Relaxed structures: P-6m2 MoC(10-10) on P4/nmm SnO(001)

9 cells of MoC(10-10) on 5 of SnO(001), with [1-210] along [120]; the film is strained by +0.4% and −2.7% in the plane and +0.7% along its normal. The learned potential PET-MAD placed the film on the substrate, for up to three pairs of terminations. DFT then relaxed up to 6 Å on each side of the interface, with the rest of the substrate held and the rest of the film rigid, and the same atoms of each slab alone.

The interface (45 C, 45 Mo, 50 O and 50 Sn atoms), relaxed in r2SCAN+rVV10:
190
Lattice="3.7972 7.5945 0 -7.5945 3.7972 0 0 0 48" pbc="T T F"
Sn -3.802 1.901 6.911
Sn -0.005 1.901 6.911
Sn -3.802 5.698 6.911
Sn -0.005 5.698 6.911
Sn -3.802 9.496 6.911
O -0.006 0.004 8.073
O -1.905 1.902 8.074
O -3.803 3.801 8.073
O -0.006 3.801 8.073
O -5.702 5.699 8.074
O -1.905 5.699 8.074
O 1.892 5.699 8.074
O -3.803 7.598 8.073
O -0.006 7.598 8.073
O -1.905 9.496 8.074
Sn -5.7 3.8 9.226
Sn -1.903 3.8 9.226
Sn 1.894 3.8 9.226
Sn -1.903 7.598 9.226
Sn 1.894 7.598 9.226
Sn -3.797 1.899 11.817
Sn 0 1.899 11.817
Sn -3.797 5.696 11.817
Sn 0 5.696 11.817
Sn -3.797 9.493 11.817
O 0 0 12.969
O -1.899 1.899 12.969
O -3.797 3.797 12.969
O 0 3.797 12.969
O -5.696 5.696 12.969
O -1.899 5.696 12.969
O 1.899 5.696 12.969
O -3.797 7.594 12.969
O 0 7.594 12.969
O -1.899 9.493 12.969
Sn -5.696 3.797 14.12
Sn -1.899 3.797 14.12
Sn 1.899 3.797 14.12
Sn -1.899 7.594 14.12
Sn 1.899 7.594 14.12
Sn -3.797 1.899 16.588
Sn 0 1.899 16.588
Sn -3.797 5.696 16.588
Sn 0 5.696 16.588
Sn -3.797 9.493 16.588
O 0 0 17.739
O -1.899 1.899 17.739
O -3.797 3.797 17.739
O 0 3.797 17.739
O -5.696 5.696 17.739
O -1.899 5.696 17.739
O 1.899 5.696 17.739
O -3.797 7.594 17.739
O 0 7.594 17.739
O -1.899 9.493 17.739
Sn -5.696 3.797 18.891
Sn -1.899 3.797 18.891
Sn 1.899 3.797 18.891
Sn -1.899 7.594 18.891
Sn 1.899 7.594 18.891
Sn -3.797 1.899 21.358
Sn 0 1.899 21.358
Sn -3.797 5.696 21.358
Sn 0 5.696 21.358
Sn -3.797 9.493 21.358
O 0 0 22.51
O -1.899 1.899 22.51
O -3.797 3.797 22.51
O 0 3.797 22.51
O -5.696 5.696 22.51
O -1.899 5.696 22.51
O 1.899 5.696 22.51
O -3.797 7.594 22.51
O 0 7.594 22.51
O -1.899 9.493 22.51
Sn -5.696 3.797 23.662
Sn -1.899 3.797 23.662
Sn 1.899 3.797 23.662
Sn -1.899 7.594 23.662
Sn 1.899 7.594 23.662
Sn -0.051 1.869 26.133
Sn -3.763 5.653 26.136
Sn -0.033 5.746 26.14
Sn -3.742 9.528 26.141
Sn -3.8 1.91 26.155
O -7.588 3.8 27.218
O -1.898 5.713 27.227
O -1.902 1.909 27.264
O -3.805 3.805 27.262
O -0.005 3.778 27.327
O -5.677 5.701 27.316
O 1.879 5.697 27.325
O -3.793 7.619 27.332
O 0.008 7.604 27.273
O -1.894 9.492 27.275
Sn 1.898 3.799 28.265
Sn -1.86 3.78 28.478
Sn -5.688 3.853 28.474
Sn -1.931 7.602 28.466
Sn 1.881 7.559 28.467
C -1.895 2.488 30.34
C -4.433 3.771 30.341
C -6.918 5.003 30.348
C -5.703 7.553 30.347
C -1.911 8.821 30.348
C -0.641 4.975 30.371
C -3.167 6.33 30.374
C 3.115 6.292 30.371
C 0.615 7.54 30.353
Mo -0.012 3.095 31.114
Mo -2.548 4.411 31.114
Mo -5.048 5.654 31.104
Mo 1.238 5.656 31.106
Mo -1.264 6.896 31.115
Mo -3.8 8.209 31.119
Mo 2.547 8.196 31.098
Mo -0.004 9.453 31.079
Mo -2.559 10.703 31.105
C -1.272 3.756 32.792
C -3.797 5.02 32.788
C -6.337 6.29 32.783
C -0.012 6.287 32.789
C -2.538 7.552 32.793
C -5.067 8.814 32.785
C 1.259 8.82 32.775
C -1.269 10.08 32.775
C -3.804 11.35 32.786
Mo -0.64 1.858 33.63
Mo -3.172 3.118 33.628
Mo -5.702 4.387 33.631
Mo 0.628 4.392 33.632
Mo -1.905 5.654 33.64
Mo -4.438 6.915 33.633
Mo 1.892 6.92 33.632
Mo -0.637 8.188 33.629
Mo -3.169 9.45 33.632
C -1.904 2.489 35.307
C -4.436 3.755 35.307
C -6.967 5.02 35.307
C -0.638 5.02 35.307
C -3.17 6.286 35.307
C -5.701 7.552 35.307
C 0.627 7.552 35.307
C -1.904 8.818 35.307
C -4.436 10.083 35.307
Mo -0.007 3.122 36.161
Mo -2.539 4.388 36.161
Mo -5.07 5.654 36.161
Mo 1.259 5.654 36.161
Mo -1.273 6.919 36.161
Mo -3.804 8.185 36.161
Mo 2.524 8.185 36.161
Mo -0.007 9.451 36.161
Mo -2.539 10.716 36.161
C -1.275 3.755 37.842
C -3.807 5.021 37.842
C -6.338 6.286 37.842
C -0.009 6.286 37.842
C -2.541 7.552 37.842
C -5.072 8.818 37.842
C 1.256 8.818 37.842
C -1.275 10.084 37.842
C -3.806 11.349 37.842
Mo -0.642 1.857 38.697
Mo -3.173 3.122 38.697
Mo -5.705 4.388 38.697
Mo 0.624 4.388 38.697
Mo -1.907 5.654 38.697
Mo -4.439 6.92 38.697
Mo 1.89 6.92 38.697
Mo -0.642 8.185 38.697
Mo -3.173 9.451 38.697
C -1.909 2.487 40.416
C -4.441 3.753 40.416
C -6.972 5.019 40.416
C -0.644 5.019 40.416
C -3.175 6.284 40.416
C -5.707 7.55 40.416
C 0.622 7.55 40.416
C -1.909 8.816 40.416
C -4.441 10.082 40.416
Mo -0.009 3.12 41.144
Mo -2.541 4.386 41.144
Mo -5.072 5.652 41.144
Mo 1.257 5.652 41.144
Mo -1.275 6.918 41.144
Mo -3.806 8.183 41.144
Mo 2.522 8.183 41.144
Mo -0.009 9.449 41.144
Mo -2.541 10.715 41.144

The strained slab of P-6m2 MoC(10-10) alone (45 C and 45 Mo atoms), relaxed in r2SCAN+rVV10:
90
Lattice="3.7972 7.5945 0 -7.5945 3.7972 0 0 0 24" pbc="T T F"
C -1.904 2.499 6.636
C -4.436 3.765 6.636
C -6.967 5.031 6.636
C -0.638 5.03 6.636
C -3.17 6.296 6.636
C -5.701 7.562 6.636
C 0.627 7.562 6.636
C -1.905 8.828 6.636
C -4.436 10.094 6.636
Mo -0.005 3.132 7.242
Mo -2.536 4.398 7.242
Mo -5.068 5.664 7.242
Mo 1.261 5.664 7.242
Mo -1.27 6.929 7.242
Mo -3.802 8.195 7.242
Mo 2.527 8.195 7.242
Mo -0.004 9.461 7.242
Mo -2.536 10.727 7.242
C -1.272 3.765 8.954
C -3.803 5.031 8.954
C -6.335 6.296 8.954
C -0.006 6.297 8.954
C -2.538 7.562 8.954
C -5.069 8.828 8.954
C 1.26 8.828 8.954
C -1.272 10.094 8.954
C -3.803 11.36 8.954
Mo -0.64 1.867 9.787
Mo -3.171 3.133 9.787
Mo -5.703 4.399 9.787
Mo 0.626 4.398 9.787
Mo -1.905 5.664 9.787
Mo -4.437 6.93 9.787
Mo 1.892 6.93 9.787
Mo -0.64 8.196 9.787
Mo -3.171 9.461 9.787
C -1.905 2.499 11.462
C -4.436 3.765 11.462
C -6.968 5.031 11.462
C -0.639 5.031 11.462
C -3.17 6.297 11.462
C -5.702 7.563 11.462
C 0.627 7.562 11.462
C -1.905 8.828 11.462
C -4.436 10.094 11.462
Mo -0.008 3.133 12.316
Mo -2.539 4.399 12.316
Mo -5.071 5.664 12.316
Mo 1.258 5.664 12.316
Mo -1.274 6.93 12.316
Mo -3.805 8.196 12.316
Mo 2.524 8.196 12.316
Mo -0.008 9.461 12.316
Mo -2.539 10.727 12.316
C -1.276 3.766 13.998
C -3.807 5.031 13.998
C -6.338 6.297 13.998
C -0.01 6.297 13.998
C -2.541 7.563 13.998
C -5.073 8.829 13.998
C 1.256 8.829 13.998
C -1.275 10.094 13.998
C -3.807 11.36 13.998
Mo -0.642 1.867 14.852
Mo -3.174 3.133 14.852
Mo -5.705 4.399 14.852
Mo 0.624 4.399 14.852
Mo -1.908 5.665 14.852
Mo -4.439 6.93 14.852
Mo 1.889 6.93 14.852
Mo -0.642 8.196 14.852
Mo -3.174 9.462 14.852
C -1.91 2.498 16.572
C -4.441 3.764 16.572
C -6.973 5.029 16.572
C -0.644 5.029 16.572
C -3.176 6.295 16.572
C -5.707 7.561 16.572
C 0.622 7.561 16.572
C -1.91 8.826 16.572
C -4.441 10.092 16.572
Mo -0.01 3.131 17.299
Mo -2.541 4.397 17.299
Mo -5.073 5.662 17.299
Mo 1.256 5.662 17.299
Mo -1.275 6.928 17.299
Mo -3.807 8.194 17.299
Mo 2.522 8.194 17.299
Mo -0.01 9.46 17.299
Mo -2.541 10.725 17.299
